Relaxed structures from a DFT study of Al on W's site in a stack of amorphous SiO2 between W(110) electrodes with 1.8 more O per nm²

They can include metastable forms and reference structures, such as a clean host or a free molecule. Learned potentials proposed many of the starting structures, and made any amorphous part.

A periodic cell (AlO88Si42W79), relaxed in r2SCAN:
210
Lattice="10.3903 0 0 -0.9665 10.9352 0 -0.2517 0.1854 28.5245" pbc="T T T"
W 4.767 1.237 0.035
W 7.168 3.419 0.018
W 1.397 10.196 0
W 9.196 10.772 0.038
W 9.86 2.645 0.059
W 1.9 4.684 0.077
W 7.025 6.121 0.087
W 1.572 7.513 0.065
W 9.452 8.038 0.083
W 4.104 9.548 0.064
W 3.561 0.316 2.202
W 0.929 0.953 2.217
W 8.648 1.662 2.182
W 6.003 2.372 2.221
W 3.353 3.029 2.215
W 0.679 3.681 2.215
W 8.431 4.382 2.21
W 5.741 5.083 2.205
W 3.11 5.776 2.205
W 0.454 6.421 2.23
W 8.184 7.1 2.194
W 5.514 7.825 2.219
W 2.866 8.52 2.219
W 0.209 9.169 2.238
W 7.921 9.852 2.19
W 5.276 10.569 2.251
W 2.144 1.995 4.447
W 7.204 3.368 4.447
W 9.621 5.423 4.424
W 4.299 6.796 4.441
W 6.729 8.837 4.441
W 7.448 0.647 4.48
W 4.796 1.324 4.473
W 9.86 2.674 4.467
W 4.542 4.058 4.457
W 1.896 4.732 4.451
W 6.97 6.092 4.456
W 1.661 7.467 4.458
W 9.385 8.168 4.451
W 4.057 9.544 4.471
W 1.407 10.214 4.467
W 9.144 10.889 4.45
W 0.683 3.725 6.63
W 8.184 7.151 6.648
W 3.599 0.279 6.729
W 0.916 0.984 6.731
W 8.65 1.666 6.722
W 3.361 3.028 6.695
W 8.422 4.378 6.709
W 5.759 5.076 6.678
W 3.079 5.763 6.72
W 0.436 6.445 6.681
W 5.495 7.82 6.656
W 2.855 8.495 6.688
W 0.227 9.139 6.696
W 7.952 9.898 6.688
W 5.271 10.554 6.74
W 6 2.343 6.77
W 4.258 6.857 8.733
W 2.158 2.032 8.799
W 1.845 4.728 8.846
W 9.646 5.441 8.789
W 6.974 6.127 8.826
W 6.748 8.774 8.803
Al 9.913 2.819 8.885
W 7.202 3.381 8.886
W 9.385 8.142 8.872
W 1.464 10.113 8.878
W 9.159 10.781 8.868
W 4.76 1.322 9.027
W 4.511 4.021 9.028
W 4.137 9.502 8.953
W 7.443 0.664 9.117
W 1.653 7.498 9.188
O 2.981 0.684 10.066
O 0.324 1.603 10.152
O 6.197 4.685 10.278
O 7.778 2.296 10.617
O 3.186 4.815 10.564
O 4.518 2.701 10.752
Si 6.09 9.851 10.938
Si 7.59 7.733 10.954
O 1.453 7.379 11.128
O 9.246 7.472 11.242
O 4.448 9.649 11.401
Si 3.389 3.546 11.592
Si 6.856 5.546 11.566
Si 0.667 1.915 11.756
O 1.997 2.793 11.834
O 6.959 8.865 12.02
Si 8.221 2.905 12.063
O 7.911 4.493 12.197
Si 0.217 7.55 12.151
O 9.81 2.752 12.301
O 0.869 0.604 12.64
O 5.652 5.873 12.593
O 0.108 9.006 12.802
O 2.292 10.405 12.812
Si 3.847 10.035 12.87
O 3.844 4.041 13.053
O 5.574 0.43 13.336
O 7.478 2.173 13.272
Si 0.769 10.361 13.315
O 0.297 6.523 13.434
Si 4.78 5.16 13.743
O 4.176 8.838 13.895
Si 6.724 1.116 14.202
O 3.949 6.271 14.535
O 6.794 10.932 14.746
O 5.727 4.433 14.791
O 2.011 7.866 14.947
O 0.665 10.413 14.929
Si 0.664 6.968 14.966
Si 3.615 7.782 14.961
O 6.046 1.894 15.45
O -0.429 8 15.547
Si 6.028 3.421 15.985
O 0.847 5.768 16.017
Si -0.103 9.509 16.046
Si 7.515 10.974 16.193
O 8.852 10.138 16.29
O 7.521 3.85 16.445
O 4.189 8.153 16.422
O 8.833 1.564 16.504
O -0.214 3.64 16.943
Si 8.716 3.014 17.14
O 4.916 3.521 17.149
Si 0.864 4.778 17.29
O 6.534 10.356 17.288
O 2.369 4.212 17.433
O 0.75 9.497 17.413
Si 4.154 7.889 18.018
O 5.176 0.365 18.092
Si 3.643 3.537 18.154
O 4.827 6.443 18.264
Si 5.532 10.451 18.508
O 3.226 2.041 18.6
O 2.62 8.02 18.554
O 8.28 2.908 18.682
O 0.397 5.421 18.711
O 5.061 8.944 18.845
Si 1.459 9.141 18.814
Si 4.053 0.794 19.191
O 2.097 10.488 19.449
O 4.117 4.32 19.499
O 6.691 4.952 19.534
Si 5.18 5.543 19.567
O 7.18 0.233 19.794
Si 7.746 3.778 19.928
O 0.378 8.605 19.89
Si 0.157 5.029 20.274
O 4.875 1.192 20.537
O 9.065 4.446 20.567
O 1.312 3.973 20.73
Si 6.455 1.194 20.896
O 7.019 2.714 20.9
O 4.943 6.465 20.86
O 0.272 6.335 21.19
Si 0.23 7.929 21.357
O 9.226 8.37 22.05
O 4.099 8.761 21.982
Si 5.084 7.466 22.114
Si 1.929 3.648 22.196
O 2.841 2.311 22.284
O 6.645 7.838 22.279
O 1.489 8.292 22.291
O 6.747 0.578 22.356
O 2.367 10.715 22.557
O 2.85 4.875 22.681
Si 2.741 9.17 22.789
O 9.222 1.456 22.856
Si 7.951 8.419 23.039
O 0.653 3.418 23.182
Si 2.812 1.08 23.35
Si 8.009 0.482 23.351
O 4.575 6.699 23.431
O 7.613 9.928 23.466
O 1.242 0.937 23.803
Si 0.051 2.04 23.774
Si 3.771 5.39 23.893
O 4.893 4.312 24.344
O 8.293 7.615 24.408
O 2.957 8.899 24.367
O 3.739 1.268 24.669
O 7.545 0.985 24.829
O 7.371 3.602 24.927
O 2.828 5.742 25.137
O 9.74 2.376 25.206
Si 6.088 4.458 25.415
Si 8.152 2.319 25.506
O 6.564 6.007 25.542
Si 7.924 6.864 25.781
Si 2.579 8.88 25.919
Si 3.393 1.043 26.279
O 9.126 5.939 26.349
O 1.595 7.619 26.312
O 1.83 10.306 26.289
O 1.943 1.867 26.425
Si 2.231 6.012 26.62
O 3.927 8.609 26.818
O 5.595 3.904 26.855
O 7.975 2.34 27.146
O 7.58 7.884 27.058
O 7.329 10.599 27.36
W 9.435 5.53 28.243
W 1.823 2.185 28.3
W 7.124 0.833 28.512
W 4.299 4.346 28.488
W 4.115 6.999 28.513
W 6.493 9.09 28.494

A periodic cell (AlO88Si42W79), relaxed in r2SCAN:
210
Lattice="10.3903 0 0 -0.9665 10.9352 0 -0.2517 0.1854 28.5245" pbc="T T T"
W 7.383 0.61 0.002
W 7.179 3.37 0.03
W 4.377 6.776 0.014
W 1.404 10.158 0.029
W 4.773 1.201 0.066
W 9.856 2.608 0.072
W 1.913 4.646 0.095
W 7.038 6.081 0.109
W 1.58 7.474 0.09
W 9.462 7.995 0.113
W 4.115 9.506 0.085
W 9.201 10.734 0.061
W 3.569 0.273 2.228
W 0.934 0.91 2.239
W 8.653 1.62 2.202
W 6.013 2.329 2.248
W 3.358 2.987 2.244
W 0.684 3.64 2.235
W 8.436 4.337 2.233
W 5.751 5.036 2.227
W 3.118 5.732 2.229
W 8.191 7.056 2.22
W 5.523 7.781 2.243
W 2.877 8.475 2.244
W 7.929 9.809 2.213
W 0.462 6.374 2.255
W 0.218 9.125 2.264
W 5.281 10.526 2.276
W 7.458 0.603 4.5
W 4.808 1.285 4.508
W 2.152 1.955 4.471
W 9.866 2.633 4.491
W 7.212 3.325 4.476
W 4.551 4.021 4.484
W 1.902 4.686 4.482
W 9.626 5.377 4.454
W 6.979 6.048 4.483
W 4.312 6.75 4.469
W 1.668 7.421 4.481
W 9.394 8.12 4.476
W 6.736 8.796 4.464
W 4.066 9.501 4.494
W 1.416 10.169 4.488
W 9.153 10.847 4.469
W 0.922 0.938 6.74
W 8.65 1.623 6.729
W 3.369 2.986 6.721
W 0.68 3.676 6.67
W 5.773 5.022 6.723
W 3.083 5.72 6.746
W 0.443 6.395 6.713
W 8.188 7.105 6.678
W 5.499 7.777 6.681
W 2.864 8.453 6.71
W 0.241 9.09 6.714
W 7.953 9.844 6.706
W 3.603 0.237 6.755
W 6.008 2.312 6.792
W 8.433 4.329 6.758
W 5.282 10.526 6.766
W 2.163 1.995 8.821
W 9.65 5.4 8.825
W 4.252 6.82 8.763
W 6.738 8.738 8.842
W 9.184 10.739 8.848
Al 9.849 2.745 8.945
W 1.857 4.689 8.875
W 6.963 6.091 8.866
W 9.392 8.103 8.879
W 1.474 10.072 8.903
W 7.264 3.297 9.045
W 4.131 9.476 8.98
W 7.447 0.65 9.102
W 4.774 1.321 9.052
W 4.504 4.005 9.065
W 1.661 7.464 9.235
O 2.992 0.646 10.079
O 0.366 1.538 10.126
O 6.174 4.651 10.305
O 3.17 4.791 10.608
O 4.466 2.663 10.768
Si 7.612 7.688 10.954
O 7.627 0.27 11.059
Si 6.099 9.664 11.058
O 1.449 7.361 11.166
O 9.252 7.411 11.262
O 4.45 9.662 11.44
Si 8.14 3.033 11.639
Si 3.351 3.508 11.629
Si 6.843 5.555 11.579
Si 0.602 1.899 11.748
O 1.928 2.799 11.864
O 8.031 4.63 12.129
O 6.943 8.699 12.12
O 9.667 2.672 12.15
Si 0.209 7.539 12.189
O 0.815 0.605 12.647
O 5.646 5.847 12.609
O 7.191 2.386 12.812
O 0.071 9.012 12.795
O 2.243 10.417 12.814
Si 3.81 10.105 12.887
O 3.877 3.967 13.08
O 5.49 0.516 13.328
Si 0.719 10.37 13.325
O 0.302 6.547 13.494
Si 4.692 5.202 13.734
Si 6.706 1.361 13.93
O 4.166 8.926 13.919
O 3.705 6.341 14.267
O 7.88 0.365 14.47
Si 3.542 7.815 14.887
O 0.586 10.451 14.933
O 5.551 4.714 14.981
Si 0.65 7.053 15.013
O 1.951 8.021 14.957
O 6.086 2.133 15.22
O -0.495 8.041 15.572
Si 8.418 0.213 15.989
Si 6.015 3.552 15.973
Si -0.221 9.571 16.044
O 0.937 5.909 16.101
O 8.707 10.189 16.18
O 4.201 8.003 16.337
O 7.521 3.963 16.412
O 8.846 1.66 16.507
O -0.192 3.753 16.823
O 6.293 10.541 16.919
Si 8.74 3.135 17.08
O 4.964 3.454 17.203
Si 0.908 4.825 17.293
O 2.411 4.241 17.425
O 0.596 9.579 17.441
Si 4.145 7.908 17.944
O 5.024 0.366 17.998
Si 3.664 3.55 18.176
O 4.787 6.477 18.31
Si 5.46 10.534 18.271
O 2.608 8.131 18.45
O 8.376 3.07 18.64
O 5.106 9.003 18.65
O 3.182 2.086 18.658
O 0.421 5.376 18.745
Si 1.403 9.187 18.784
Si 3.998 0.802 19.181
O 7.179 0.326 19.52
O 4.137 4.337 19.521
O 6.704 5.015 19.544
O 2.014 10.524 19.466
Si 5.181 5.576 19.594
Si 7.773 3.845 19.909
O 0.381 8.567 19.875
Si 0.179 5.01 20.312
O 4.91 1.146 20.485
O 9.065 4.492 20.63
Si 6.511 1.183 20.741
O 7.035 2.716 20.799
O 1.31 3.933 20.778
O 4.955 6.477 20.902
O 0.355 6.32 21.214
Si 0.265 7.914 21.353
O 4.137 8.768 22.021
O 9.258 8.323 22.059
O 6.895 0.511 22.16
Si 1.959 3.644 22.235
Si 5.111 7.469 22.158
O 2.887 2.317 22.326
O 6.673 7.834 22.321
O 1.517 8.324 22.275
O 2.427 10.728 22.586
O 2.877 4.883 22.694
O 9.291 1.467 22.823
Si 2.769 9.176 22.806
Si 7.993 8.411 23.056
Si 8.07 0.479 23.261
O 0.708 3.417 23.256
Si 2.852 1.08 23.383
O 7.69 9.937 23.45
O 4.598 6.702 23.474
O 1.281 0.922 23.825
Si 0.09 2.024 23.794
Si 3.794 5.387 23.914
O 4.912 4.303 24.361
O 8.321 7.623 24.44
O 2.95 8.877 24.386
O 7.527 0.991 24.715
O 3.766 1.257 24.714
O 7.391 3.591 24.944
O 9.74 2.316 25.216
O 2.844 5.722 25.16
Si 6.109 4.446 25.431
Si 8.144 2.275 25.485
O 6.587 5.994 25.555
Si 7.946 6.85 25.799
Si 2.584 8.85 25.939
Si 3.402 1.015 26.314
O 1.599 7.59 26.337
O 1.841 10.277 26.319
O 9.144 5.918 26.366
O 1.945 1.831 26.454
Si 2.228 5.979 26.636
O 3.931 8.572 26.837
O 5.611 3.895 26.872
O 7.959 2.274 27.131
O 7.593 7.851 27.09
O 7.335 10.557 27.378
W 1.831 2.148 28.326
W 9.445 5.489 28.255
W 4.308 4.304 28.508
W 6.499 9.05 28.517

A periodic cell (AlO88Si42W79), relaxed in r2SCAN:
210
Lattice="10.3903 0 0 -0.9665 10.9352 0 -0.2517 0.1854 28.5245" pbc="T T T"
W 7.371 0.717 0.004
W 4.762 1.309 0.045
W 7.171 3.49 0.04
W 4.363 6.891 0.009
W 1.386 10.268 0.016
W 9.858 2.721 0.076
W 1.896 4.756 0.092
W 7.018 6.203 0.1
W 1.562 7.584 0.084
W 9.443 8.112 0.096
W 4.099 9.627 0.079
W 9.189 10.845 0.058
W 3.552 0.4 2.219
W 0.919 1.033 2.236
W 8.642 1.739 2.204
W 5.997 2.451 2.232
W 3.343 3.109 2.229
W 0.671 3.759 2.235
W 8.426 4.464 2.23
W 5.733 5.159 2.225
W 3.097 5.858 2.226
W 0.444 6.501 2.249
W 8.175 7.181 2.214
W 5.507 7.902 2.236
W 2.855 8.601 2.236
W 7.914 9.929 2.211
W 0.202 9.25 2.255
W 5.267 10.646 2.266
W 10.098 0.036 4.478
W 7.435 0.732 4.496
W 4.781 1.409 4.484
W 2.134 2.084 4.468
W 9.851 2.76 4.488
W 7.197 3.449 4.47
W 4.533 4.143 4.464
W 1.886 4.825 4.465
W 9.613 5.504 4.452
W 6.961 6.18 4.474
W 4.289 6.891 4.455
W 1.649 7.565 4.482
W 9.383 8.244 4.475
W 6.723 8.927 4.463
W 4.048 9.629 4.493
W 1.393 10.301 4.483
W 3.581 0.381 6.735
W 0.895 1.072 6.729
W 8.635 1.725 6.742
W 3.334 3.133 6.72
W 0.692 3.826 6.659
W 8.423 4.459 6.748
W 5.743 5.171 6.677
W 3.087 5.865 6.713
W 0.428 6.556 6.717
W 8.168 7.238 6.659
W 5.48 7.913 6.675
W 2.841 8.614 6.72
W 0.186 9.261 6.729
W 7.923 9.975 6.704
W 5.979 2.439 6.758
W 5.258 10.636 6.775
W 4.242 6.976 8.746
W 2.071 2.117 8.811
W 9.593 5.576 8.834
W 6.932 6.179 8.835
W 6.76 8.825 8.82
Al 9.878 2.815 8.896
W 7.126 3.464 8.864
W 1.869 4.874 8.889
W 9.365 8.244 8.909
W 1.388 10.313 8.929
W 4.733 1.43 8.983
W 4.123 9.646 9.021
W 10.205 0.114 9.061
W 4.477 4.11 9.063
W 1.637 7.598 9.089
W 7.5 0.751 9.156
O 0.125 4.269 9.979
O 2.873 10.889 10.108
O 6.184 4.738 10.272
O 7.605 2.348 10.574
O 3.064 4.726 10.606
O 4.504 2.674 10.731
Si 7.574 7.652 11.027
Si 6.275 9.877 10.989
O 1.915 2.375 11.075
O 1.438 7.378 11.052
O 9.26 7.403 11.173
Si 0.512 1.333 11.314
O 4.644 9.532 11.4
Si 3.189 3.329 11.467
Si 6.824 5.436 11.675
O 9.814 2.397 12.007
Si 8.252 2.769 12.021
Si 0.228 7.521 12.109
O 7.109 8.864 12.075
O 7.946 4.372 12.193
O 5.493 5.517 12.592
O 1.11 0.61 12.669
O 0.1 8.972 12.769
O 2.407 10.152 12.835
Si 3.969 9.817 12.862
O 3.459 3.783 12.996
O 7.498 2.041 13.239
Si 0.868 10.275 13.306
O 5.676 0.191 13.418
O 0.29 6.486 13.39
Si 4.52 4.832 13.681
O 4.297 8.534 13.789
Si 6.829 0.952 14.21
O 3.808 6.009 14.508
O 5.431 4.009 14.683
O 6.977 10.835 14.736
Si 0.684 6.928 14.92
Si 3.628 7.569 14.883
O 2.04 7.81 14.851
O 0.749 10.33 14.924
O 6.147 1.665 15.502
O -0.39 7.962 15.542
Si 5.963 3.209 15.949
O 0.917 5.736 15.977
Si -0.018 9.46 16.056
Si 7.656 10.992 16.196
O 7.445 3.793 16.289
O 4.207 7.958 16.339
O 8.976 1.609 16.382
O 8.974 10.138 16.395
Si 8.658 3.022 17.046
O -0.326 3.776 17.006
O 4.911 3.348 17.165
Si 0.887 4.786 17.28
O 6.631 10.493 17.311
O 2.348 4.095 17.41
O 0.864 9.407 17.405
Si 4.221 7.804 17.948
O 5.201 0.32 18.122
Si 3.627 3.445 18.157
O 4.885 6.365 18.239
O 8.103 2.82 18.547
Si 5.584 10.429 18.491
O 3.21 1.963 18.649
O 2.717 7.961 18.556
O 0.535 5.488 18.709
O 5.172 8.881 18.688
Si 1.537 9.059 18.822
Si 4.075 0.733 19.223
O 4.107 4.274 19.476
O 2.151 10.403 19.488
O 6.688 4.894 19.576
Si 5.181 5.489 19.567
Si 7.743 3.691 19.855
O 0.438 8.52 19.881
O 6.208 11.056 19.852
Si 0.191 5.016 20.229
O 9.127 4.328 20.375
O 4.891 1.161 20.563
O 1.351 3.983 20.723
O 4.933 6.444 20.842
Si 6.472 1.135 20.917
O 7.085 2.636 20.883
O 0.176 6.287 21.21
Si 0.22 7.887 21.359
O 9.222 8.385 22.036
O 4.072 8.745 21.968
Si 5.074 7.458 22.09
Si 1.933 3.647 22.197
O 2.836 2.304 22.287
O 6.633 7.855 22.257
O 1.477 8.237 22.308
O 6.737 0.566 22.401
O 2.32 10.693 22.565
O 2.844 4.871 22.708
Si 2.717 9.15 22.787
O 9.215 1.454 22.878
Si 7.941 8.427 23.025
O 0.641 3.422 23.164
Si 8.007 0.484 23.385
Si 2.799 1.075 23.355
O 4.582 6.697 23.418
O 7.609 9.927 23.489
O 1.233 0.954 23.829
Si 0.043 2.056 23.782
Si 3.76 5.411 23.91
O 4.868 4.333 24.392
O 8.281 7.614 24.392
O 2.952 8.911 24.372
O 3.737 1.276 24.666
O 7.553 1.006 24.861
O 7.351 3.629 24.942
O 2.816 5.807 25.143
O 9.734 2.42 25.21
Si 6.078 4.493 25.442
Si 8.149 2.355 25.521
O 6.555 6.041 25.566
Si 7.913 6.907 25.788
Si 2.575 8.93 25.925
Si 3.394 1.089 26.281
O 1.588 7.677 26.333
O 1.826 10.355 26.297
O 1.954 1.931 26.433
O 9.118 5.994 26.371
Si 2.218 6.07 26.627
O 3.915 8.674 26.839
O 5.592 3.955 26.892
O 7.567 7.941 27.058
O 7.974 2.405 27.163
O 7.324 10.67 27.377
W 1.819 2.257 28.306
W 9.429 5.601 28.268
W 4.292 4.427 28.51
W 6.49 9.161 28.509

A periodic cell (AlO88Si42W79), relaxed in r2SCAN:
210
Lattice="10.3903 0 0 -0.9665 10.9352 0 -0.2517 0.1854 28.5245" pbc="T T T"
W 7.313 0.613 0
W 7.111 3.371 0.029
W 4.31 6.78 0.011
W 1.329 10.156 0.025
W 4.704 1.203 0.071
W 9.79 2.608 0.074
W 1.844 4.648 0.097
W 6.968 6.087 0.1
W 1.511 7.474 0.089
W 9.39 8 0.105
W 4.039 9.511 0.08
W 9.127 10.738 0.06
W 3.494 0.278 2.23
W 0.862 0.918 2.24
W 8.583 1.625 2.203
W 5.937 2.335 2.244
W 3.282 2.99 2.247
W 0.612 3.641 2.241
W 8.366 4.34 2.231
W 5.673 5.036 2.227
W 3.043 5.729 2.235
W 8.117 7.055 2.214
W 5.446 7.781 2.238
W 2.801 8.476 2.239
W 7.854 9.81 2.206
W 0.39 6.374 2.256
W 0.145 9.127 2.258
W 5.208 10.528 2.269
W 7.377 0.61 4.492
W 4.719 1.283 4.499
W 2.078 1.961 4.488
W 9.794 2.639 4.503
W 7.133 3.329 4.472
W 4.468 4.014 4.495
W 1.827 4.682 4.498
W 9.551 5.375 4.461
W 6.9 6.048 4.479
W 4.228 6.752 4.465
W 1.595 7.417 4.478
W 9.321 8.116 4.469
W 6.66 8.797 4.455
W 3.987 9.498 4.491
W 1.342 10.17 4.479
W 9.077 10.855 4.461
W 0.851 0.925 6.732
W 8.582 1.628 6.732
W 0.621 3.675 6.72
W 5.677 5.043 6.707
W 0.383 6.397 6.724
W 8.092 7.112 6.66
W 5.422 7.782 6.675
W 2.787 8.462 6.705
W 0.149 9.089 6.681
W 7.879 9.852 6.68
W 3.523 0.24 6.757
W 5.908 2.317 6.773
W 3.273 2.979 6.792
W 8.347 4.329 6.77
W 3.021 5.702 6.764
W 5.196 10.514 6.751
W 9.518 5.477 8.819
W 4.202 6.825 8.758
W 6.664 8.774 8.806
W 9.111 10.784 8.8
W 7.069 3.361 8.865
W 6.908 6.126 8.904
W 9.327 8.117 8.856
W 1.359 10.088 8.908
W 7.378 0.63 9.017
W 1.966 1.854 8.963
W 1.78 4.603 8.99
W 4.051 9.471 8.992
W 4.736 1.293 9.058
Al 9.829 2.642 9.139
W 4.439 3.993 9.1
W 1.587 7.455 9.091
O 3.111 0.509 10.125
O -0.002 4.282 10.067
O 8.331 2.521 10.375
O 6.221 4.605 10.411
O 4.539 2.616 10.733
O 3.137 4.663 10.686
Si 7.586 7.833 10.95
Si 6.023 9.924 10.927
O 1.337 7.057 10.987
O 9.215 7.637 11.357
O 4.378 9.679 11.397
Si 1.074 1.926 11.542
Si 7.078 5.528 11.535
Si 3.546 3.459 11.745
Si 8.632 3.037 11.936
O 8.338 4.63 12.02
O 6.898 8.939 12.003
Si 0.275 7.484 12.123
O -0.247 2.65 12.229
O 0.974 0.455 12.275
O 2.307 2.665 12.353
O 0.618 8.935 12.675
O 6.151 5.885 12.804
Si 3.927 10.201 12.895
O 7.62 2.381 12.992
O 4.331 4.047 13.012
O 2.435 10.739 13.02
O 5.869 0.513 13.134
Si 0.868 10.416 13.213
O 0.323 6.508 13.445
Si 5.015 5.284 13.771
Si 6.92 1.344 13.996
O 4.228 9.053 13.977
O 3.983 6.446 14.147
O 8.02 0.33 14.613
O 0.495 10.464 14.796
Si 3.659 7.846 14.867
O 2.057 7.909 14.932
Si 0.718 6.998 14.958
O 5.644 4.764 15.139
O 6.119 2.124 15.17
O -0.41 8.021 15.487
Si 6.072 3.503 16.018
Si -0.147 9.545 15.974
Si 8.502 0.115 16.138
O 0.929 5.841 16.058
O 8.78 10.085 16.305
O 4.263 8.002 16.35
O 7.594 3.832 16.46
O 8.899 1.533 16.741
O -0.122 3.65 16.823
O 6.334 10.413 16.985
Si 8.818 3.056 17.17
O 5.007 3.364 17.229
Si 0.937 4.776 17.27
O 0.751 9.561 17.326
O 2.457 4.234 17.419
O 5.064 0.34 18.001
Si 4.166 7.87 17.954
Si 3.689 3.511 18.176
O 4.813 6.436 18.307
Si 5.476 10.48 18.32
O 2.622 8.062 18.45
O 3.187 2.049 18.646
O 8.477 3.108 18.729
O 0.41 5.325 18.714
O 5.086 8.963 18.721
Si 1.438 9.158 18.733
Si 4.019 0.775 19.17
O 2.053 10.479 19.446
O 4.156 4.298 19.523
O 7.194 0.303 19.55
O 6.712 5.005 19.582
Si 5.184 5.55 19.608
O 0.353 8.581 19.795
Si 7.799 3.86 19.97
Si 0.184 5.016 20.297
O 4.917 1.146 20.476
O 9.067 4.55 20.696
Si 6.515 1.177 20.757
O 7.054 2.706 20.824
O 1.3 3.928 20.775
O 4.919 6.459 20.905
O 0.414 6.35 21.148
Si 0.242 7.937 21.285
O 9.218 8.285 22
O 4.098 8.762 22.018
O 6.874 0.5 22.179
Si 1.933 3.655 22.242
Si 5.075 7.464 22.153
O 1.462 8.4 22.221
O 2.875 2.34 22.344
O 6.636 7.836 22.305
O 2.436 10.759 22.596
O 2.831 4.908 22.701
O 9.269 1.464 22.828
Si 2.731 9.195 22.791
Si 7.972 8.391 23.026
Si 8.061 0.462 23.266
O 0.677 3.424 23.255
Si 2.835 1.098 23.394
O 7.698 9.922 23.428
O 4.57 6.707 23.478
O 1.26 0.933 23.825
Si 0.063 2.032 23.799
Si 3.755 5.399 23.92
O 4.861 4.3 24.357
O 8.289 7.601 24.415
O 2.875 8.864 24.37
O 7.519 0.962 24.725
O 3.733 1.272 24.736
O 7.332 3.567 24.937
O 9.702 2.328 25.217
O 2.814 5.738 25.171
Si 6.059 4.436 25.426
Si 8.106 2.266 25.486
O 6.546 5.982 25.54
Si 7.899 6.847 25.784
Si 2.516 8.846 25.927
Si 3.342 1.015 26.325
O 1.531 7.588 26.333
O 1.78 10.276 26.312
O 9.09 5.919 26.371
O 1.883 1.827 26.457
Si 2.17 5.98 26.638
O 3.861 8.572 26.832
O 5.554 3.9 26.871
O 7.904 2.276 27.13
O 7.532 7.852 27.071
O 7.264 10.558 27.375
W 1.761 2.148 28.33
W 9.375 5.491 28.264
W 4.24 4.311 28.505
W 6.429 9.05 28.508
